Relaxed surfaces of Ge3Ga4O12 (P2/m)

Miller indices refer to the conventional cell with roughly a = 13.7 Å, b = 2.9 Å, c = 10.1 Å, beta = 107.0°. A slab's termination, or an adsorbate's site, needn't be the most stable one. Unless it was free, the lattice is the bulk crystal's, which may come from another functional.

A (001) slab (8 Ga, 6 Ge and 24 O atoms), relaxed in r2SCAN:
38
Lattice="2.9535 0 0 0 13.7389 0 0 0 25.634" pbc="T T F"
O 0 7.373 6.903
O 1.477 4.781 7.559
Ga 1.477 6.753 7.589
Ge 0 3.858 8.401
O 1.477 2.731 8.743
O 0 0.557 9.249
O 1.477 7.171 9.51
O 0 4.807 9.885
Ge 1.477 1.213 10.07
Ga 0 8.025 10.465
Ga 1.477 5.403 10.911
O 0 2.065 11.151
O 1.477 9.029 11.159
O 1.477 13.415 11.304
O 0 6.513 11.721
Ga 0 12.799 12.08
O 1.477 4.081 12.23
O 0 10.96 12.237
Ge 0 3.004 12.817
Ge 1.477 9.874 12.817
O 1.477 1.928 13.404
O 0 8.788 13.397
Ga 0 6.948 13.554
O 0 13.235 13.913
O 1.477 6.333 14.33
O 0 3.944 14.483
O 1.477 10.719 14.475
Ga 1.477 0.605 14.723
Ga 0 11.723 15.169
Ge 1.477 4.795 15.564
O 0 1.202 15.749
O 1.477 12.576 16.124
O 0 5.452 16.385
O 1.477 3.278 16.891
Ge 0 2.151 17.233
Ga 1.477 12.995 18.045
O 1.477 1.228 18.075
O 0 12.374 18.731

A (001) slab with H added as an adsorbate (16 Ga, 12 Ge, 1 H and 48 O atoms), relaxed in r2SCAN with the first 56 atoms held:
77
Lattice="5.907 0 0 0 13.7389 0 0 0 25.634" pbc="T T F"
O 0 7.373 5.653
O 2.954 7.373 5.653
O 1.477 4.781 6.309
O 4.43 4.781 6.309
Ga 1.477 6.753 6.339
Ga 4.43 6.753 6.339
Ge 0 3.858 7.151
Ge 2.954 3.858 7.151
O 1.477 2.731 7.493
O 4.43 2.731 7.493
O 0 0.557 7.999
O 2.954 0.557 7.999
O 1.477 7.171 8.26
O 4.43 7.171 8.26
O 0 4.807 8.635
O 2.954 4.807 8.635
Ge 1.477 1.213 8.82
Ge 4.43 1.213 8.82
Ga 0 8.025 9.215
Ga 2.954 8.025 9.215
Ga 1.477 5.403 9.661
Ga 4.43 5.403 9.661
O 0 2.065 9.901
O 2.954 2.065 9.901
O 1.477 9.029 9.909
O 4.43 9.029 9.909
O 1.477 13.415 10.054
O 4.43 13.415 10.054
O 0 6.513 10.471
O 2.954 6.513 10.471
Ga 0 12.799 10.83
Ga 2.954 12.799 10.83
O 1.477 4.081 10.98
O 4.43 4.081 10.98
O 0 10.96 10.987
O 2.954 10.96 10.987
Ge 0 3.004 11.567
Ge 2.954 3.004 11.567
Ge 1.477 9.874 11.567
Ge 4.43 9.874 11.567
O 0 8.788 12.147
O 2.954 8.788 12.147
O 1.477 1.928 12.154
O 4.43 1.928 12.154
Ga 0 6.948 12.304
Ga 2.954 6.948 12.304
O 0 13.235 12.663
O 2.954 13.235 12.663
O 1.477 6.333 13.08
O 4.43 6.333 13.08
O 0 3.944 13.233
O 2.954 3.944 13.233
O 1.477 10.719 13.225
O 4.43 10.719 13.225
Ga 1.477 0.605 13.473
Ga 4.43 0.605 13.473
Ga 0 11.73 13.914
Ga 2.954 11.728 13.911
Ge 1.535 4.735 14.241
Ge 4.371 4.736 14.243
O 0 1.23 14.473
O 2.953 1.256 14.49
O 1.48 12.594 14.867
O 4.427 12.595 14.867
O 2.952 5.477 15.106
O 0 5.577 15.106
O 1.437 3.35 15.594
O 4.469 3.35 15.594
Ge 0 2.15 15.977
Ge 2.954 2.183 16.013
H 5.906 5.5 16.068
O 1.452 1.264 16.808
O 4.455 1.264 16.808
Ga 1.472 13.02 16.786
Ga 4.435 13.02 16.785
O 0 12.355 17.455
O 2.954 12.419 17.489

A (001) slab with H added as an adsorbate (16 Ga, 12 Ge, 1 H and 48 O atoms), relaxed in r2SCAN with the first 56 atoms held:
77
Lattice="5.907 0 0 0 13.7389 0 0 0 25.634" pbc="T T F"
O 0 7.373 5.653
O 2.954 7.373 5.653
O 1.477 4.781 6.309
O 4.43 4.781 6.309
Ga 1.477 6.753 6.339
Ga 4.43 6.753 6.339
Ge 0 3.858 7.151
Ge 2.954 3.858 7.151
O 1.477 2.731 7.493
O 4.43 2.731 7.493
O 0 0.557 7.999
O 2.954 0.557 7.999
O 1.477 7.171 8.26
O 4.43 7.171 8.26
O 0 4.807 8.635
O 2.954 4.807 8.635
Ge 1.477 1.213 8.82
Ge 4.43 1.213 8.82
Ga 0 8.025 9.215
Ga 2.954 8.025 9.215
Ga 1.477 5.403 9.661
Ga 4.43 5.403 9.661
O 0 2.065 9.901
O 2.954 2.065 9.901
O 1.477 9.029 9.909
O 4.43 9.029 9.909
O 1.477 13.415 10.054
O 4.43 13.415 10.054
O 0 6.513 10.471
O 2.954 6.513 10.471
Ga 0 12.799 10.83
Ga 2.954 12.799 10.83
O 1.477 4.081 10.98
O 4.43 4.081 10.98
O 0 10.96 10.987
O 2.954 10.96 10.987
Ge 0 3.004 11.567
Ge 2.954 3.004 11.567
Ge 1.477 9.874 11.567
Ge 4.43 9.874 11.567
O 0 8.788 12.147
O 2.954 8.788 12.147
O 1.477 1.928 12.154
O 4.43 1.928 12.154
Ga 0 6.948 12.304
Ga 2.954 6.948 12.304
O 0 13.235 12.663
O 2.954 13.235 12.663
O 1.477 6.333 13.08
O 4.43 6.333 13.08
O 0 3.944 13.233
O 2.954 3.944 13.233
O 1.477 10.719 13.225
O 4.43 10.719 13.225
Ga 1.477 0.605 13.473
Ga 4.43 0.605 13.473
Ga 0 11.733 13.915
Ga 2.953 11.731 13.912
Ge 4.369 4.722 14.25
Ge 1.538 4.722 14.25
O 0 1.224 14.472
O 2.953 1.24 14.493
O 1.479 12.592 14.868
O 4.428 12.592 14.867
O 2.954 5.486 15.101
O 0 5.485 15.16
H 0.002 6.404 15.452
O 1.447 3.328 15.566
O 4.461 3.328 15.565
Ge 0 2.156 15.972
Ge 2.953 2.174 16.011
O 1.449 1.264 16.809
O 4.457 1.264 16.809
Ga 1.47 13.023 16.787
Ga 4.436 13.023 16.787
O 0 12.341 17.444
O 2.953 12.424 17.49

A (001) slab with H added as an adsorbate (16 Ga, 12 Ge, 1 H and 48 O atoms, net moment 1 μB), relaxed in HSE06+D4 with the first 56 atoms held:
77
Lattice="5.907 0 0 0 13.7389 0 0 0 25.634" pbc="T T F"
O 0 7.373 5.653
O 2.954 7.373 5.653
O 1.477 4.781 6.309
O 4.43 4.781 6.309
Ga 1.477 6.753 6.339
Ga 4.43 6.753 6.339
Ge 0 3.858 7.151
Ge 2.954 3.858 7.151
O 1.477 2.731 7.493
O 4.43 2.731 7.493
O 0 0.557 7.999
O 2.954 0.557 7.999
O 1.477 7.171 8.26
O 4.43 7.171 8.26
O 0 4.807 8.635
O 2.954 4.807 8.635
Ge 1.477 1.213 8.82
Ge 4.43 1.213 8.82
Ga 0 8.025 9.215
Ga 2.954 8.025 9.215
Ga 1.477 5.403 9.661
Ga 4.43 5.403 9.661
O 0 2.065 9.901
O 2.954 2.065 9.901
O 1.477 9.029 9.909
O 4.43 9.029 9.909
O 1.477 13.415 10.054
O 4.43 13.415 10.054
O 0 6.513 10.471
O 2.954 6.513 10.471
Ga 0 12.799 10.83
Ga 2.954 12.799 10.83
O 1.477 4.081 10.98
O 4.43 4.081 10.98
O 0 10.96 10.987
O 2.954 10.96 10.987
Ge 0 3.004 11.567
Ge 2.954 3.004 11.567
Ge 1.477 9.874 11.567
Ge 4.43 9.874 11.567
O 0 8.788 12.147
O 2.954 8.788 12.147
O 1.477 1.928 12.154
O 4.43 1.928 12.154
Ga 0 6.948 12.304
Ga 2.954 6.948 12.304
O 0 13.235 12.663
O 2.954 13.235 12.663
O 1.477 6.333 13.08
O 4.43 6.333 13.08
O 0 3.944 13.233
O 2.954 3.944 13.233
O 1.477 10.719 13.225
O 4.43 10.719 13.225
Ga 1.477 0.605 13.473
Ga 4.43 0.605 13.473
Ga 0 11.741 13.915
Ga 2.954 11.739 13.902
Ge 1.528 4.701 14.255
Ge 4.38 4.7 14.254
O 0 1.236 14.393
O 2.954 1.266 14.516
O 1.484 12.601 14.824
O 4.423 12.601 14.824
O 2.954 5.445 15.093
O 0 5.595 15.071
O 1.364 3.341 15.522
O 4.543 3.341 15.522
Ge 0.001 2.134 15.89
H 0 5.543 16.032
Ge 2.954 2.196 16.105
O 1.352 1.209 16.739
O 4.556 1.209 16.738
Ga 1.451 13.021 16.749
Ga 4.456 13.021 16.749
O 0 12.198 17.28
O 2.953 12.511 17.468

A (001) slab (16 Ga, 12 Ge and 48 O atoms), relaxed in HSE06+D4 with the first 56 atoms held:
76
Lattice="5.907 0 0 0 13.7389 0 0 0 25.634" pbc="T T F"
O 0 7.373 5.653
O 2.954 7.373 5.653
O 1.477 4.781 6.309
O 4.43 4.781 6.309
Ga 1.477 6.753 6.339
Ga 4.43 6.753 6.339
Ge 0 3.858 7.151
Ge 2.954 3.858 7.151
O 1.477 2.731 7.493
O 4.43 2.731 7.493
O 0 0.557 7.999
O 2.954 0.557 7.999
O 1.477 7.171 8.26
O 4.43 7.171 8.26
O 0 4.807 8.635
O 2.954 4.807 8.635
Ge 1.477 1.213 8.82
Ge 4.43 1.213 8.82
Ga 0 8.025 9.215
Ga 2.954 8.025 9.215
Ga 1.477 5.403 9.661
Ga 4.43 5.403 9.661
O 0 2.065 9.901
O 2.954 2.065 9.901
O 1.477 9.029 9.909
O 4.43 9.029 9.909
O 1.477 13.415 10.054
O 4.43 13.415 10.054
O 0 6.513 10.471
O 2.954 6.513 10.471
Ga 0 12.799 10.83
Ga 2.954 12.799 10.83
O 1.477 4.081 10.98
O 4.43 4.081 10.98
O 0 10.96 10.987
O 2.954 10.96 10.987
Ge 0 3.004 11.567
Ge 2.954 3.004 11.567
Ge 1.477 9.874 11.567
Ge 4.43 9.874 11.567
O 0 8.788 12.147
O 2.954 8.788 12.147
O 1.477 1.928 12.154
O 4.43 1.928 12.154
Ga 0 6.948 12.304
Ga 2.954 6.948 12.304
O 0 13.235 12.663
O 2.954 13.235 12.663
O 1.477 6.333 13.08
O 4.43 6.333 13.08
O 0 3.944 13.233
O 2.954 3.944 13.233
O 1.477 10.719 13.225
O 4.43 10.719 13.225
Ga 1.477 0.605 13.473
Ga 4.43 0.605 13.473
Ga 0 11.73 13.899
Ga 2.954 11.73 13.899
Ge 1.477 4.796 14.3
Ge 4.43 4.796 14.3
O 0 1.207 14.482
O 2.954 1.207 14.482
O 1.477 12.593 14.842
O 4.43 12.593 14.842
O 0 5.444 15.116
O 2.954 5.444 15.116
O 1.477 3.277 15.609
O 4.43 3.277 15.609
Ge 0 2.162 15.95
Ge 2.954 2.162 15.95
O 1.477 1.247 16.785
O 4.43 1.247 16.785
Ga 1.477 13.016 16.756
Ga 4.43 13.016 16.756
O 0 12.393 17.429
O 2.954 12.393 17.429
